Relaxed point defects in Zn3Ti2O7 (Cmc21)

Each is one defect in a periodic cell, named by the atoms that it adds and removes. Nearby atoms may have rearranged, and its site needn't be the most stable one. Unless it was free, the lattice is the bulk crystal's, which may come from another functional.

O in place of one Zn atom (O57Ti16Zn23, charge +2), loosely relaxed in r2SCAN:
96
Lattice="0 0 10.4519 9.0433 2.5842 5.226 0 10.3368 5.226" pbc="T T T"
Ti 1.88 1.215 2.846
O 0.009 5.828 2.987
O 0.003 0.648 3.051
O 1.416 2.932 3.602
O 2.393 5.53 4.294
O 3.699 3.281 4.906
Ti 1.868 3.873 5.322
Zn 5.399 4.019 5.497
Zn 3.602 6.574 5.513
Zn 3.64 1.405 5.611
O 0.012 4.503 5.587
O 0.001 9.427 5.727
O 1.414 2.222 6.228
O 1.439 7.301 6.171
O 7.92 4.847 6.297
O 2.403 4.76 6.934
O 6.723 2.157 6.998
O 6.756 7.309 6.957
O 2.335 9.935 6.962
O 5.44 4.43 7.461
O 3.736 7.008 7.512
O 5.331 9.589 7.526
O 3.686 1.832 7.558
Ti 1.865 6.485 7.8
Zn 9.034 6.462 7.75
Zn 0.008 9.041 7.772
O 0 0.617 8.006
Ti 1.777 1.335 7.982
Ti 7.171 9.024 7.954
Zn 3.669 3.738 8.094
Ti 7.166 3.778 8.091
Zn 5.475 6.327 8.139
O 0.009 5.856 8.202
Zn 3.579 8.892 8.159
O 1.394 3.001 8.805
O 1.461 8.117 8.809
O 7.644 5.494 8.858
O 7.675 10.663 8.876
O 2.388 5.628 9.55
O 6.661 2.99 9.644
O 6.684 8.126 9.55
O 2.39 10.745 9.608
O 3.665 3.328 10.108
O 5.356 5.873 10.128
O 3.74 8.514 10.135
O 5.354 11.092 10.112
Zn 0 6.547 10.248
Zn 9.015 9.066 10.29
Zn 9.04 3.84 10.446
Ti 1.881 4.085 10.397
Ti 7.181 11.742 10.53
Ti 7.182 6.45 10.559
Ti 1.879 9.024 10.616
Zn 3.614 1.442 10.704
Zn 3.664 6.627 10.748
Zn 5.491 9.201 10.748
Zn 5.382 3.999 10.837
O 0.002 9.625 10.78
O 1.408 7.378 11.437
O 7.549 9.906 11.422
O 1.12 2.241 11.485
O 7.638 4.81 11.486
O 2.301 4.722 12.148
O 6.688 2.137 12.221
O 6.715 7.328 12.192
O 2.362 9.924 12.176
O 3.608 1.865 12.662
O 3.712 6.98 12.733
O 5.347 4.373 12.786
O 5.313 9.57 12.754
Zn 9 6.49 12.932
Zn 0.004 8.997 12.963
Ti 7.183 9.075 13.09
Ti 7.258 3.885 13.225
Ti 1.879 6.405 13.153
Zn 5.448 6.284 13.348
Zn 3.565 3.757 13.372
Zn 3.57 8.88 13.384
Zn 5.423 11.473 13.375
O 1.435 8.113 14.047
O 7.606 5.565 14.068
O 7.664 10.663 14.08
O 6.649 8.206 14.802
O 2.312 10.759 14.818
O 6.735 3.021 14.854
O 5.373 5.906 15.382
O 3.677 8.474 15.365
O 5.349 11.069 15.351
Ti 7.162 6.66 15.666
Ti 1.848 9.149 15.75
Ti 7.169 11.6 15.861
O 9.04 7.155 15.965
Zn 5.368 9.192 16.002
O 9.03 4.317 16.09
O 7.653 9.96 16.7
Zn 5.356 11.509 18.582

O in place of one Zn atom (O57Ti16Zn23, charge -2), loosely relaxed in r2SCAN:
96
Lattice="0 0 10.4519 9.0433 2.5842 5.226 0 10.3368 5.226" pbc="T T T"
Ti 1.871 1.344 2.637
O -0.001 5.874 3.028
O 0 0.768 3.062
O 1.408 3.011 3.592
O 2.385 5.521 4.276
O 3.708 3.306 4.924
O 0.003 10.22 5.233
Ti 1.884 3.856 5.309
Zn 3.555 6.595 5.538
Zn 3.603 1.398 5.556
Zn 5.428 4.015 5.551
O 1.43 2.202 6.181
O 1.546 7.228 6.162
O 7.521 4.882 6.281
O 6.693 2.247 6.917
O 2.375 4.768 6.928
O 6.693 7.43 6.917
O 2.352 10.016 6.897
O 3.685 1.868 7.524
O 5.308 4.462 7.571
O 3.751 7.062 7.579
O 5.339 9.665 7.56
Zn 9.02 6.505 7.735
Ti 7.158 3.905 7.858
Ti 1.921 6.465 7.897
Ti 7.145 9.027 7.915
O 0 0.633 7.956
Ti 1.799 1.307 7.972
Zn 0.013 9.159 8.144
Zn 3.582 3.763 8.174
Zn 5.488 6.374 8.175
Zn 3.576 8.984 8.153
O 0.007 5.899 8.253
O 1.398 2.99 8.792
O 7.602 5.592 8.829
O 1.506 8.13 8.82
O 7.661 10.742 8.866
O 6.663 2.963 9.541
O 2.369 5.537 9.536
O 6.662 8.103 9.51
O 2.397 10.716 9.529
O 3.699 3.289 10.159
O 5.324 5.885 10.186
O 3.751 8.483 10.184
O 5.38 11.09 10.191
Zn 9.039 3.858 10.364
Zn 9.042 9.014 10.383
Ti 1.844 3.835 10.521
Ti 7.226 11.707 10.483
Ti 7.146 6.444 10.551
Ti 1.951 9.09 10.559
O 0.009 9.63 10.713
Zn 3.591 1.389 10.793
Zn 5.445 3.977 10.787
Zn 3.569 6.564 10.766
Zn 5.506 9.178 10.78
O -0.001 4.497 10.865
O 9.041 7.06 10.871
O 9.039 11.652 11.347
O 7.62 4.788 11.422
O 1.4 7.396 11.443
O 7.505 9.808 11.4
O 1.501 2.29 11.502
O 2.371 4.838 12.134
O 6.693 2.197 12.165
O 6.669 7.348 12.175
O 2.35 9.95 12.156
O 3.729 1.893 12.796
O 5.36 4.456 12.758
O 3.691 7.079 12.788
O 5.313 9.642 12.815
Zn 9.041 6.549 12.939
Ti 1.889 6.438 13.141
Ti 7.142 9.062 13.135
Ti 7.245 3.895 13.202
Zn 3.604 3.81 13.375
Zn 5.43 6.358 13.383
Zn 3.581 8.987 13.431
Zn 5.437 11.563 13.373
O 7.647 5.574 14.033
O 1.381 8.157 14.071
O 7.581 10.706 14.067
O 6.594 2.977 14.724
O 2.448 10.717 14.706
O 6.682 8.141 14.784
O 5.32 5.917 15.378
O 3.663 8.508 15.417
O 5.331 11.046 15.398
Zn 9.041 9.029 15.56
Ti 7.194 6.426 15.741
Ti 1.809 9.113 15.713
Ti 7.114 11.674 15.79
Zn 5.44 9.131 15.997
O 7.672 9.997 16.703
Zn 9.039 11.563 18.067
Zn 5.453 11.575 18.664

O in place of one Zn atom (O57Ti16Zn23, charge -4), loosely relaxed in r2SCAN:
96
Lattice="0 0 10.4519 9.0433 2.5842 5.226 0 10.3368 5.226" pbc="T T T"
Ti 1.864 1.345 2.674
O 0.004 5.9 3.055
O 1.405 3.03 3.61
O 2.397 5.536 4.312
O 3.699 3.265 4.979
Zn 0.008 6.441 5.135
Ti 1.883 3.818 5.349
Zn 5.45 3.968 5.563
Zn 3.578 6.556 5.597
Zn 3.565 1.333 5.705
O 1.48 7.299 6.197
O 1.375 2.264 6.279
O 7.494 4.876 6.281
O 2.401 4.845 6.895
O 6.669 7.452 6.932
O 2.389 10.02 6.93
O 6.651 2.24 6.958
O -0.001 0.268 7.307
O 3.614 1.827 7.623
O 5.29 4.434 7.588
O 3.764 7.049 7.595
O 5.341 9.695 7.566
Zn 0.016 3.986 7.73
Zn 9.029 6.531 7.742
Ti 7.172 3.892 7.888
Zn -0.001 9.128 7.883
Ti 1.921 6.472 7.952
Ti 7.1 9.002 7.958
Ti 1.505 1.219 8.135
Zn 3.599 8.964 8.146
O 9.04 3.359 8.18
Zn 3.554 3.707 8.166
Zn 5.492 6.325 8.188
O 0.01 5.908 8.288
Zn 5.484 11.622 8.281
O 1.508 8.154 8.741
O 1.531 3.177 8.769
O 7.599 5.619 8.831
O 7.618 10.722 8.888
O 0 1.37 9.25
O 6.646 8.126 9.536
O 6.707 3.034 9.58
O 2.371 5.607 9.588
O 2.349 10.776 9.565
O 3.715 8.465 10.142
O 3.743 3.308 10.235
O 5.347 5.857 10.214
O 5.327 11.025 10.26
O 0.004 9.536 10.354
Ti 1.886 3.822 10.52
Zn 9.037 3.759 10.511
Ti 1.907 9.107 10.533
Ti 7.171 6.411 10.59
Ti 7.226 11.617 10.571
Zn 3.579 1.38 10.804
Zn 3.617 6.568 10.8
Zn 5.457 9.122 10.833
Zn 5.496 3.936 10.949
O 0.01 4.486 10.929
O 9.041 7.096 10.879
O 9.035 12.022 11.032
O 7.576 9.873 11.433
O 1.545 2.29 11.501
O 7.659 4.846 11.513
O 1.358 7.438 11.484
O 6.66 2.197 12.129
O 6.628 7.429 12.121
O 2.38 9.941 12.117
O 2.404 4.853 12.167
O 3.737 1.877 12.828
O 3.726 7.084 12.798
Zn 0.001 8.658 12.785
O 5.294 9.612 12.829
O 5.404 4.427 12.866
Ti 1.955 6.407 13.178
Ti 7.126 9.076 13.185
Zn 3.657 3.785 13.412
Ti 7.546 3.805 13.374
Zn 5.492 6.31 13.374
Zn 5.369 11.541 13.375
Zn 3.532 9.009 13.486
O 7.536 5.771 13.989
O 7.549 10.731 13.989
O 1.433 8.139 14.097
O 2.417 10.619 14.749
O 6.617 2.863 14.758
O 6.701 8.195 14.823
O 5.324 5.892 15.431
O 5.333 11.056 15.38
O 3.701 8.453 15.468
Zn 9.039 9.002 15.602
Ti 7.188 6.407 15.737
Ti 1.79 9.052 15.794
Ti 7.131 11.701 15.768
Zn 5.434 9.148 16.022
O 7.71 10.041 16.727

O in place of one Zn atom (O57Ti16Zn23, charge +1, atomic moments summing to 0.9 μB), loosely relaxed in r2SCAN:
96
Lattice="0 0 10.4519 9.0433 2.5842 5.226 0 10.3368 5.226" pbc="T T T"
Ti 1.885 1.193 2.86
O 0.001 0.642 3.048
O 0.006 5.823 2.99
O 1.414 2.913 3.604
O 2.392 5.524 4.299
O 3.698 3.281 4.905
Ti 1.874 3.874 5.333
Zn 5.4 4.019 5.487
Zn 3.607 6.592 5.501
Zn 3.648 1.408 5.619
O 0.01 4.497 5.576
O 0.004 9.475 5.703
O 1.415 2.222 6.235
O 1.443 7.31 6.172
O 7.935 4.831 6.286
O 2.393 4.752 6.941
O 6.728 2.156 7.001
O 6.761 7.304 6.955
O 2.33 9.927 6.975
O 5.44 4.423 7.454
O 3.73 7.001 7.514
O 5.345 9.591 7.52
O 3.686 1.828 7.564
Ti 1.86 6.509 7.812
Zn 9.036 6.464 7.778
Zn 0 9.036 7.754
Ti 1.778 1.326 7.987
Ti 7.169 9.028 7.958
Zn 3.663 3.734 8.094
Ti 7.159 3.766 8.102
Zn 5.472 6.32 8.132
Zn 3.604 8.883 8.143
O 0.009 5.848 8.194
O 1.398 2.993 8.815
O 1.425 8.102 8.822
O 7.64 5.482 8.853
O 7.665 10.664 8.872
O 6.679 8.119 9.547
O 2.387 5.636 9.552
O 2.389 10.743 9.621
O 6.654 2.991 9.65
O 3.663 3.331 10.114
O 5.354 5.863 10.131
O 3.714 8.509 10.134
O 5.357 11.104 10.11
Zn 0 6.551 10.244
Zn 9.033 9.064 10.289
Zn 9.04 3.846 10.449
Ti 1.881 4.103 10.398
Ti 7.203 11.733 10.532
Ti 7.176 6.456 10.561
Ti 1.881 9.01 10.617
Zn 3.614 1.445 10.701
O -0.001 4.565 10.737
Zn 5.466 9.211 10.729
Zn 3.67 6.63 10.751
Zn 5.376 3.995 10.855
O 1.403 7.375 11.448
O 7.591 9.906 11.417
O 1.113 2.23 11.476
O 7.635 4.813 11.487
O 6.685 2.14 12.217
O 2.29 4.719 12.151
O 6.707 7.327 12.186
O 2.352 9.92 12.182
O 3.604 1.86 12.662
O 3.702 6.98 12.734
O 5.333 9.582 12.744
O 5.344 4.374 12.799
Zn 9.014 6.489 12.928
Zn 0.002 8.996 12.958
Ti 7.19 9.094 13.062
O 9.042 3.2 13.232
Ti 7.257 3.892 13.227
Ti 1.871 6.424 13.17
Zn 5.443 6.286 13.346
Zn 3.554 3.758 13.372
Zn 3.599 8.887 13.365
Zn 5.426 11.466 13.371
O 7.619 5.566 14.066
O 1.414 8.096 14.06
O 7.65 10.67 14.08
O 6.659 8.217 14.798
O 2.312 10.764 14.826
O 6.745 3.024 14.856
O 5.381 5.911 15.381
O 3.674 8.488 15.355
O 5.349 11.075 15.357
Ti 7.158 6.678 15.657
Ti 1.843 9.145 15.751
Ti 7.176 11.588 15.861
Zn 5.366 9.195 15.994
O 9.041 12.215 16.009
O 9.036 4.324 16.089
O 7.658 9.959 16.7
Zn 5.362 11.511 18.583

O in place of one Zn atom (O57Ti16Zn23, charge -3, atomic moments summing to 0.9 μB), loosely relaxed in r2SCAN:
96
Lattice="0 0 10.4519 9.0433 2.5842 5.226 0 10.3368 5.226" pbc="T T T"
Ti 1.877 1.332 2.657
O 0.004 5.894 3.063
O 1.384 2.987 3.634
O 2.388 5.525 4.331
O 3.696 3.274 4.965
Zn 0.004 6.436 5.163
Ti 1.889 3.834 5.361
Zn 5.445 3.983 5.554
Zn 3.566 6.584 5.603
Zn 3.579 1.345 5.666
O 1.473 7.318 6.215
O 1.364 2.22 6.268
O 7.507 4.865 6.276
O 2.388 4.833 6.91
O 2.373 9.999 6.933
O 6.656 2.22 6.959
O 6.677 7.419 6.959
O 0.001 0.131 7.595
O 3.611 1.847 7.602
O 5.291 4.436 7.579
O 3.744 7.058 7.61
O 5.338 9.674 7.559
Zn 0.004 3.972 7.751
Zn 9.027 6.519 7.759
Zn 0.004 9.111 7.803
Ti 7.161 3.883 7.874
Ti 1.614 1.232 8.04
Ti 1.906 6.487 7.967
Ti 7.092 8.984 7.965
O 9.04 3.332 8.188
Zn 3.553 3.734 8.184
Zn 5.472 6.323 8.193
Zn 3.591 8.981 8.17
O 0.009 5.896 8.283
Zn 5.491 11.595 8.255
O 1.528 3.155 8.779
O 1.46 8.161 8.788
O 7.621 5.578 8.857
O 7.586 10.693 8.894
O 2.365 10.764 9.546
O 6.697 3.024 9.56
O 2.363 5.611 9.597
O 6.649 8.114 9.56
O 3.736 3.314 10.224
O 5.351 5.86 10.213
O 3.71 8.48 10.16
O 5.327 11.038 10.241
Zn 9.039 3.891 10.298
Ti 1.871 3.82 10.533
Ti 1.887 9.125 10.541
O 0.006 9.652 10.508
Ti 7.222 11.637 10.547
Ti 7.165 6.427 10.602
Zn 3.595 1.389 10.788
Zn 3.616 6.584 10.789
Zn 5.454 9.147 10.834
Zn 5.486 3.942 10.902
O 0.008 4.485 10.927
O 9.042 7.08 10.887
O 9.037 12.046 10.976
O 1.53 2.281 11.496
O 7.677 4.806 11.506
O 1.355 7.446 11.493
O 7.581 9.895 11.45
O 6.651 2.232 12.128
O 6.65 7.415 12.145
O 2.397 9.976 12.123
O 2.401 4.823 12.188
O 3.741 1.871 12.811
O 5.419 4.434 12.846
O 3.729 7.063 12.789
Zn 0.004 8.54 12.8
O 5.307 9.622 12.837
Ti 1.957 6.387 13.188
Ti 7.139 9.091 13.198
Ti 7.433 3.813 13.274
Zn 3.67 3.771 13.401
Zn 5.485 6.325 13.397
Zn 5.367 11.553 13.383
Zn 3.542 8.982 13.464
O 7.526 5.74 14.009
O 7.607 10.736 14.032
O 1.47 8.108 14.104
O 9.041 3.976 14.349
O 2.415 10.658 14.742
O 6.621 2.9 14.75
O 6.71 8.2 14.833
O 5.312 5.906 15.438
O 5.349 11.071 15.377
O 3.707 8.469 15.454
Zn 9.037 9.004 15.599
Ti 7.185 6.407 15.755
Ti 1.804 9.071 15.768
Ti 7.161 11.719 15.768
Zn 5.435 9.168 16.011
O 7.705 10.043 16.734

O in place of one Ti atom (O57Ti15Zn24, charge +2, atomic moments summing to 1.7 μB), loosely relaxed in r2SCAN:
96
Lattice="0 0 10.4519 9.0433 2.5842 5.226 0 10.3368 5.226" pbc="T T T"
O 1.605 1.957 2.405
O 0.022 5.855 3.02
O 1.306 3.049 3.139
O 2.397 5.461 4.26
O 3.677 3.254 4.861
Ti 1.928 3.947 5.45
Zn 3.56 1.371 5.531
Zn 3.586 6.562 5.537
Zn 5.401 3.951 5.575
O 0.066 4.445 5.626
O 0.05 9.65 5.721
O 1.493 2.128 6.062
O 1.446 7.311 6.137
O 7.723 4.832 6.339
O 2.679 9.948 6.706
O 2.446 4.784 6.939
O 6.694 2.173 7.026
O 6.75 7.327 7.012
O 3.691 1.862 7.516
O 5.326 4.452 7.545
O 3.701 7.123 7.536
Zn 8.686 6.581 7.602
O 5.361 9.582 7.605
Ti 1.854 1.333 7.93
Ti 1.842 6.596 7.885
Ti 7.157 9.091 7.943
Ti 7.208 3.875 7.985
O 0.016 0.681 8.241
Zn 3.648 3.739 8.213
Zn 5.389 6.345 8.166
Zn 3.533 9.051 8.213
Zn 5.531 11.49 8.248
O 0.046 5.873 8.254
O 8.872 3.23 8.476
O 1.378 2.966 8.821
O 1.411 8.182 8.771
O 7.606 5.546 8.929
O 7.642 10.695 8.929
O 2.47 5.552 9.455
O 2.705 10.401 9.534
O 6.557 2.947 9.641
O 6.757 8.145 9.646
O 3.626 3.178 10.179
O 5.333 5.897 10.201
O 3.723 8.466 10.18
O 5.37 11.075 10.217
Zn 8.971 8.996 10.336
Zn 9.03 3.841 10.351
Ti 1.89 4.092 10.448
Ti 7.151 6.477 10.559
Ti 1.774 8.986 10.643
Ti 7.171 11.66 10.639
Zn 5.325 3.978 10.782
O 0.033 4.498 10.809
Zn 3.591 6.548 10.834
Zn 5.459 9.161 10.787
Zn 3.487 1.266 10.901
O 0.006 9.621 10.899
O 1.422 7.274 11.366
O 1.446 2.185 11.515
O 7.691 4.787 11.514
O 7.671 9.962 11.519
O 2.476 4.834 12.063
O 2.352 9.942 12.159
O 6.752 2.169 12.254
O 6.784 7.338 12.259
O 3.97 2.016 12.691
O 5.367 4.46 12.772
O 3.706 7.055 12.764
O 5.37 9.614 12.789
Zn 8.936 6.517 12.995
Zn 9.033 11.766 13.02
Ti 7.173 3.882 13.118
Ti 1.836 6.479 13.177
Ti 7.185 9.087 13.159
Zn 3.602 3.878 13.413
Zn 5.429 6.375 13.381
Zn 3.604 8.953 13.367
Zn 5.386 11.525 13.441
O 1.403 8.125 13.99
O 7.643 5.507 14.144
O 7.66 10.699 14.149
O 2.37 10.703 14.716
O 6.774 3.001 14.879
O 6.736 8.147 14.854
O 3.733 8.4 15.283
O 5.339 5.867 15.396
O 5.307 11.017 15.44
Zn 8.814 3.784 15.519
Zn 8.902 9.043 15.555
Ti 7.113 6.477 15.734
Ti 1.911 9.049 15.759
Ti 7.081 11.658 15.761
Zn 5.386 9.124 16.038
O 7.622 9.973 16.755
Zn 8.955 11.659 18.22

O in place of one Ti atom (O57Ti15Zn24, charge +4), relaxed in r2SCAN:
96
Lattice="0 0 10.4519 9.0433 2.5842 5.226 0 10.3368 5.226" pbc="T T T"
O 1.506 1.922 2.342
O 1.331 3.072 3.016
O 0.056 5.867 3.051
O 2.501 5.332 4.098
O 6.793 2.993 4.483
O 3.681 3.124 4.827
Ti 1.901 3.935 5.415
Zn 3.555 6.497 5.548
Zn 3.501 1.262 5.587
Zn 5.351 3.913 5.574
O 0.089 4.455 5.627
O 0.097 9.653 5.735
O 1.479 2.152 6.07
O 1.469 7.269 6.057
O 7.738 4.849 6.412
O 2.769 9.921 6.621
O 2.537 4.854 6.827
O 6.745 2.167 7.072
O 6.766 7.34 7.071
O 3.722 1.964 7.49
O 3.716 7.177 7.51
O 5.336 4.468 7.556
O 5.354 9.62 7.646
Zn 8.65 6.597 7.65
Ti 1.801 6.593 7.843
Ti 1.832 1.356 7.919
Ti 7.168 3.875 7.989
Ti 7.126 9.114 7.979
Zn 3.621 3.807 8.211
Zn 5.361 6.369 8.196
Zn 3.502 9.049 8.226
Zn 5.361 11.551 8.231
O 0.071 0.688 8.286
O 0.081 5.854 8.26
O 8.91 3.252 8.48
O 1.409 8.19 8.711
O 1.394 3.013 8.781
O 7.642 5.534 8.985
O 7.703 10.661 9.014
O 2.554 5.493 9.357
O 2.652 10.393 9.468
O 6.595 2.969 9.698
O 6.768 8.15 9.707
O 3.612 3.107 10.14
O 5.34 5.845 10.237
O 3.733 8.28 10.153
O 5.363 11.046 10.222
Zn 8.888 8.992 10.346
Zn 9.004 3.856 10.367
Ti 1.845 4.09 10.371
Ti 1.81 9.053 10.535
Ti 7.115 6.451 10.578
Ti 7.128 11.616 10.619
Zn 5.264 3.917 10.85
Zn 5.378 9.125 10.803
Zn 3.492 1.258 10.925
O 0.075 4.518 10.853
Zn 3.543 6.484 10.875
O 0.049 9.634 10.918
O 1.434 7.277 11.335
O 1.4 2.126 11.451
O 7.727 4.817 11.591
O 7.702 9.994 11.602
O 2.635 4.937 11.936
O 2.508 10.063 12.042
O 6.812 2.155 12.329
O 6.81 7.325 12.322
O 3.91 2.131 12.623
O 3.737 7.177 12.748
O 5.378 4.471 12.829
O 5.374 9.63 12.806
Zn 8.864 6.495 12.968
Zn 8.941 11.755 13.024
Ti 7.156 3.874 13.139
Ti 1.78 6.526 13.095
Ti 7.158 9.08 13.174
Zn 3.546 3.869 13.425
Zn 5.391 6.389 13.415
Zn 3.558 9.048 13.419
Zn 5.369 11.554 13.457
O 1.446 8.189 13.922
O 7.68 5.481 14.232
O 7.694 10.668 14.229
O 2.513 10.649 14.622
O 6.759 8.152 14.913
O 3.764 8.326 15.25
O 5.347 5.848 15.425
Zn 8.736 3.773 15.544
O 5.329 11.022 15.46
Zn 8.867 9.076 15.558
Ti 1.848 9.028 15.724
Ti 7.108 6.48 15.754
Ti 7.095 11.658 15.796
Zn 5.36 9.124 16.068
O 7.64 9.997 16.828
Zn 8.889 11.67 18.204

O in place of one Ti atom (O57Ti15Zn24, charge -2), loosely relaxed in r2SCAN:
96
Lattice="0 0 10.4519 9.0433 2.5842 5.226 0 10.3368 5.226" pbc="T T T"
Zn 0.001 3.761 2.326
O 2.274 1.893 3.129
O 1.602 3.125 3.409
O 2.418 5.474 4.241
O 3.769 3.305 4.985
Zn 0.054 1.183 5.1
Ti 1.954 3.883 5.388
Zn 3.576 1.394 5.493
Zn 3.56 6.558 5.53
Zn 5.5 3.971 5.631
O 0.061 4.445 5.617
O 0.015 9.636 5.72
O 1.498 2.118 6.042
O 1.441 7.321 6.149
O 7.599 4.825 6.266
O 2.586 9.922 6.768
O 6.649 2.215 6.939
O 2.444 4.851 6.862
O 6.618 7.393 6.935
O 3.7 1.833 7.512
O 3.704 7.146 7.546
O 5.304 4.476 7.601
O 5.347 9.668 7.631
Zn 0.058 9.212 7.797
Ti 1.886 1.297 7.932
Ti 1.913 6.539 7.942
Ti 7.187 3.872 8.006
Ti 7.19 9.076 7.965
Zn 3.579 3.769 8.174
Zn 5.393 6.375 8.187
O 9.04 8.349 8.206
Zn 5.37 11.573 8.22
Zn 3.56 9.088 8.274
O 8.88 3.279 8.4
O 1.42 3.024 8.632
O 7.664 5.597 8.821
O 1.367 8.146 8.807
O 7.694 10.705 8.845
O 2.407 5.522 9.401
O 6.56 2.929 9.586
O 6.71 8.133 9.572
O 2.653 10.377 9.645
O 3.664 3.202 10.134
O 5.382 5.831 10.186
O 5.376 11.045 10.161
O 3.725 8.234 10.279
Zn 9.037 8.985 10.346
Ti 1.855 3.832 10.491
Ti 7.179 6.409 10.526
Ti 1.937 9.023 10.567
Ti 7.174 11.625 10.592
Zn 5.349 3.906 10.816
Zn 5.404 9.099 10.761
Zn 3.568 6.368 10.851
Zn 3.33 1.312 10.981
O 1.304 2.296 11.22
O 7.695 4.76 11.444
O 1.364 7.275 11.42
O 7.642 9.95 11.441
O 2.446 4.869 11.987
O 6.579 2.2 12.211
O 6.763 7.368 12.155
O 2.265 9.883 12.237
O 5.334 9.631 12.748
O 5.37 4.507 12.76
O 3.701 7.011 12.833
O 3.587 2.168 12.876
Zn 8.961 6.554 12.951
Zn 0.046 9.1 12.953
Ti 1.808 6.504 13.107
Ti 7.19 3.917 13.169
Ti 7.167 9.106 13.158
Zn 5.493 6.446 13.399
Zn 3.599 8.923 13.367
O 9.025 3.291 13.452
Zn 3.609 4.154 13.503
O 9.032 8.486 13.454
Zn 5.401 11.545 13.477
O 1.383 8.075 14.033
O 7.609 5.558 14.07
O 7.579 10.744 14.072
O 2.291 10.713 14.723
O 6.751 2.985 14.809
O 6.645 8.138 14.751
O 3.73 8.435 15.306
O 5.32 5.871 15.39
Zn 8.987 9.042 15.536
O 5.244 11.052 15.479
Zn 8.965 3.799 15.624
Ti 7.113 6.503 15.798
Ti 1.926 9.036 15.82
Ti 7.084 11.632 15.82
O 8.99 7.102 16.013
Zn 5.398 9.145 16.069
O 8.99 12.17 16.13
O 7.567 9.925 16.667

O in place of one Ti atom (O57Ti15Zn24, charge -4), loosely relaxed in r2SCAN:
96
Lattice="0 0 10.4519 9.0433 2.5842 5.226 0 10.3368 5.226" pbc="T T T"
Zn 0.12 3.62 2.412
O 3.306 2.171 2.893
O 1.224 3.048 3.899
O 2.436 5.481 4.373
Zn 0.572 1.266 4.635
Zn 3.676 1.518 4.762
Zn 0.003 6.511 5.126
O 3.676 3.348 5.291
Ti 1.832 3.876 5.37
Ti 1.889 9.081 5.434
Zn 5.505 4.005 5.575
Zn 3.61 6.608 5.552
O 7.555 4.778 6.154
O 1.307 2.178 6.325
O 1.354 7.343 6.328
O 6.527 2.222 6.862
O 6.655 7.324 6.883
O 2.325 9.679 7.043
O 2.221 4.763 7.107
O 5.269 4.485 7.548
O 5.363 9.488 7.508
O 3.685 7.023 7.559
O 3.614 1.787 7.766
Zn 0.232 9.129 7.764
Ti 1.846 1.317 7.888
Ti 7.223 8.914 7.888
Ti 7.127 3.864 8.005
Ti 1.879 6.42 7.956
Zn 3.589 3.738 8.138
O 8.821 3.208 8.174
Zn 5.446 6.356 8.187
O 9.022 8.255 8.163
Zn 3.641 8.956 8.256
O 7.661 10.672 8.748
O 7.57 5.564 8.791
O 1.329 2.951 8.865
O 1.308 8.019 9.009
O 6.512 2.967 9.54
O 6.662 8.11 9.482
O 2.273 5.643 9.637
O 2.303 10.576 9.755
O 5.364 10.958 10.046
O 3.615 3.34 10.129
O 5.32 5.862 10.176
O 3.694 8.416 10.224
Zn 0.059 6.529 10.271
Zn 0.092 1.234 10.456
Ti 1.797 3.856 10.542
Zn 3.564 1.378 10.639
Ti 7.2 6.395 10.551
Ti 1.853 9.042 10.592
Ti 7.13 11.653 10.574
Zn 5.348 3.941 10.842
Zn 3.594 6.508 10.832
Zn 5.478 9.091 10.783
O 8.983 7.154 10.928
O 8.968 12.2 10.882
O 7.549 9.943 11.376
O 1.194 2.458 11.52
O 7.586 4.846 11.468
O 1.305 7.386 11.608
O 6.867 2.261 12.087
O 6.585 7.432 12.086
O 2.304 4.831 12.169
O 4.29 1.747 12.358
O 2.13 9.806 12.415
O 5.287 9.646 12.747
O 5.306 4.452 12.787
O 3.664 7.008 12.808
Zn 9.038 6.5 12.962
Ti 7.195 3.858 13.123
Zn 0.135 9.073 13.085
Ti 7.152 9.063 13.145
Ti 1.789 6.429 13.16
Zn 5.48 6.38 13.371
O 8.958 8.453 13.435
Zn 3.609 8.904 13.379
Zn 5.424 11.524 13.376
Zn 3.542 4.062 13.541
O 8.977 3.266 13.578
O 7.571 5.598 13.997
O 7.632 10.766 13.951
O 1.287 7.906 14.266
O 6.596 2.919 14.716
O 6.586 8.144 14.705
O 2.159 10.765 14.957
O 5.3 5.891 15.345
O 3.678 8.504 15.349
O 5.368 11.038 15.338
Ti 7.186 6.449 15.728
Ti 7.254 11.649 15.696
O 8.949 7.169 15.929
O 9.038 12.263 15.948
Zn 5.451 9.171 15.982
O 7.603 9.952 16.589
Zn 5.811 11.372 18.512
